Relaxed structures from a DFT study of a free-standing 1.21 nm thick (110) film of NiAl (Pm-3m); 6 atomic layers, with 8.6 H atoms/nm² adsorbed in an ordered layer on the top face

They can include metastable forms, forms that only their symmetry keeps from distorting, and reference structures, such as a clean host or a free molecule. Many lattices were held, and may come from another functional.

A film (6 Al, 1 H and 6 Ni atoms), relaxed in PBEsol:
13
Lattice="2.8616 0 0 0 4.0469 0 0 0 25.1" pbc="T T F"
Al 1.426 3.988 7.351
Ni 2.857 1.964 7.541
Al 1.426 1.943 9.456
Ni 2.857 3.967 9.475
Ni 2.858 1.937 11.471
Al 1.427 3.962 11.487
Al 1.428 1.942 13.512
Ni 2.858 3.974 13.502
Al 1.428 3.933 15.519
Ni 2.858 1.898 15.552
Ni 2.859 3.991 17.476
Al 1.428 1.975 17.612
H 0.001 2.976 18.667

A film (6 Al, 1 H and 6 Ni atoms), relaxed in PBEsol:
13
Lattice="2.8616 0 0 0 4.0469 0 0 0 25.1" pbc="T T F"
Al 1.387 0.014 7.404
Ni 2.817 2.037 7.592
Ni 2.812 0.017 9.531
Al 1.381 2.039 9.507
Al 1.372 0.015 11.534
Ni 2.804 2.038 11.527
Ni 2.797 0.017 13.528
Al 1.366 2.049 13.579
Al 1.365 0.071 15.553
Ni 2.795 2.1 15.643
Ni 2.797 0.089 17.594
Al 1.366 2.116 17.628
H 1.366 0.217 18.508

A film (6 Al, 1 H and 6 Ni atoms), relaxed in PBEsol:
13
Lattice="2.8616 0 0 0 4.0469 0 0 0 25.1" pbc="T T F"
Al 1.429 3.898 7.437
Ni 2.86 1.874 7.625
Al 1.429 1.874 9.542
Ni 2.86 3.898 9.563
Ni 2.86 1.874 11.564
Al 1.429 3.898 11.569
Al 1.429 1.874 13.618
Ni 2.86 3.898 13.563
Al 1.429 3.898 15.593
Ni 2.86 1.874 15.686
Ni 2.86 3.898 17.64
Al 1.429 1.874 17.67
H 1.429 3.898 18.557

A film (6 Al, 1 H and 6 Ni atoms), relaxed in r2SCAN:
13
Lattice="2.8616 0 0 0 4.0469 0 0 0 25.1" pbc="T T F"
Al 1.429 3.898 7.455
Ni 2.86 1.874 7.625
Al 1.429 1.874 9.537
Ni 2.86 3.898 9.573
Ni 2.86 1.874 11.555
Al 1.429 3.898 11.574
Al 1.429 1.874 13.612
Ni 2.86 3.898 13.571
Al 1.429 3.898 15.594
Ni 2.86 1.874 15.679
Ni 2.86 3.898 17.639
Al 1.429 1.874 17.659
H 1.429 3.898 18.555

A film (6 Al, 1 H and 6 Ni atoms), relaxed in r2SCAN:
13
Lattice="2.8616 0 0 0 4.0469 0 0 0 25.1" pbc="T T F"
Al 1.428 4.004 7.428
Ni 2.858 1.982 7.605
Al 1.428 1.975 9.516
Ni 2.858 4.001 9.545
Ni 2.858 1.953 11.533
Al 1.428 3.976 11.552
Al 1.428 1.935 13.576
Ni 2.858 3.95 13.568
Ni 2.858 1.972 15.622
Al 1.428 3.984 15.586
Ni 2.858 3.917 17.547
Al 1.428 1.885 17.677
H 2.858 0.893 18.725
